Relaxed structures: Pm-3m RuAl(100) on Fm-3m TbAs(100)

2 cells of RuAl(100) on 1 of TbAs(100), with [01-1] along [011]; the film is strained by −2.2% and −2.2% in the plane and +2.5% along its normal. The learned potential PET-MAD placed the film on the substrate, for up to three pairs of terminations. DFT then relaxed up to 6 Å on each side of the interface, with the rest of the substrate held and the rest of the film rigid, and the same atoms of each slab alone.

The interface (8 Al, 4 As, 8 Ru and 4 Tb atoms), relaxed in r2SCAN+rVV10:
24
Lattice="4.1182 0 0 0 4.1182 0 0 0 34.56" pbc="T T F"
As 4.117 0.005 6.718
Tb 2.056 2.065 6.858
Tb 0 0.003 9.651
As 2.056 2.062 9.68
Tb 2.059 2.062 12.537
As 0 0.004 12.55
Tb 0.001 0.003 15.414
As 2.06 2.062 15.941
Ru 2.061 0.003 17.433
Ru 0.001 2.062 17.433
Al 0.002 0.003 18.942
Al 2.061 2.062 18.998
Ru 2.061 0.003 20.513
Ru 0.002 2.062 20.513
Al 0.002 0.003 22.043
Al 2.061 2.062 22.044
Ru 2.061 0.003 23.569
Ru 0.002 2.062 23.569
Al 0.002 0.003 25.055
Al 2.061 2.062 25.055
Ru 2.06 0.001 26.608
Ru 0.001 2.06 26.608
Al 0.002 0.004 27.935
Al 2.061 2.063 27.935

The strained slab of Pm-3m RuAl(100) alone (8 Al and 8 Ru atoms), relaxed in r2SCAN+rVV10:
16
Lattice="4.1182 0 0 0 4.1182 0 0 0 24" pbc="T T F"
Ru 1.796 0.005 6.808
Ru 0.264 2.065 6.808
Al 3.999 0.006 8.306
Al 2.179 2.065 8.306
Ru 2.011 0.005 9.777
Ru 0.049 2.065 9.777
Al 4.095 0.005 11.308
Al 2.083 2.065 11.308
Ru 2.059 0.005 12.813
Ru 0 2.064 12.813
Al 0 0.005 14.299
Al 2.059 2.064 14.299
Ru 2.059 0.003 15.852
Ru 0 2.062 15.852
Al 0.001 0.006 17.179
Al 2.06 2.065 17.179
